Trigonal Y3Ni3Cd2N2 from first principles

Y3Ni3Cd2N2 was built from Sc3ZnN (Pm-3m; itself a constructed crystal) by making a 2 + 2 superlattice of Sc and Y (111) planes (on the ordered crystal's own axes), then replacing Sc by Ni, then replacing Zn by Cd.

How was it computed?
The geometry is from r2SCAN (our DFT code, 500 eV cutoff) under symmetry constraints. Single-point runs followed with the hybrid HSE06 (our DFT code). Values from PBEsol (our DFT code) follow a separate relaxation.

Computing times, on virtual CPUs of a shared Intel Xeon server
Method | k-points | One run
r2SCAN (our DFT code) | 6×6×6 | 2.4 min on 2 CPUs
r2SCAN (VASP) | 6×6×6 | not given
PBEsol (our DFT code) | 6×6×6 | 1.8 min on 2 CPUs
r2SCAN (our DFT code, second run) | 6×6×6 | 2.4 min on 2 CPUs
MS-B86bl (VASP) | 6×6×6 | not given
HSE06 (our DFT code) | 6×6×6 | 2.6 min on 16 CPUs
PBEsol+DMFT (w2dynamics) | 6×6×6 | not given
One run is the wall time to compute the 20-atom cell from scratch, at fixed geometry with those k-points, plus any analysis of its bands, orbitals and charges, which differs between methods. DMFT's k-points and times are for primitive cells, which can have fewer atoms, and one run covers its bands and all the iterations of its loop.

A machine-learned potential finds that this structure, once disturbed, distorts and gains at least 74 meV per atom. The properties listed below are for a state with no moment on Ni. HSE06 tends to make a metal's bands too wide and its moments too large, so a GGA is often nearer to measurement. The density of states is a broadened average over interpolated bands, and can be 20% or more from the value at the Fermi level itself.

Where are the atoms?
The crystal is trigonal, R-3m (No. 166, hexagonal axes), with a = 6.568 Å, c = 26.794 Å. Its sites are N 3b (0, 0, 1/2), 6c (0, 0, 0.2713), 3a (0, 0, 0); Y 18h (0.0004, 0.5002, 0.1116); Ni 18h (0.2868, 0.1434, 0.0372); Cd 6c (0, 0, 0.1209), 6c (0, 0, 0.3558).

What is known of its stability?
At 0 K, PBEsol finds it unstable against strain.

What does the calculation predict?
Property | Method and value
Formation energy (eV/atom) | r2SCAN gives −0.423, PBEsol gives −0.423
Volume per atom (Å³) | r2SCAN gives 16.68, PBEsol gives 16.14
Density of states within 0.4 eV of E_F (states/eV per atom) | r2SCAN gives 0.46, HSE06 gives 0.31, PBEsol gives 0.54
Highest phonon at Γ (cm⁻¹) | PBEsol gives 545

It has no band gap in r2SCAN, and the states at the Fermi level are mainly Y d and Ni d. It has none in HSE06 either. Dynamical mean-field theory (PBEsol+DMFT in w2dynamics; U = 8.9 eV and J = 0.93 eV on Ni d; a static U of 6 eV on N p) describes the paramagnet at 600 K. Such results depend on U and J, and some true Mott insulators stay metals. The paramagnet is a Fermi liquid. It has a mass enhancement of 1.2 and no large unscreened d moment.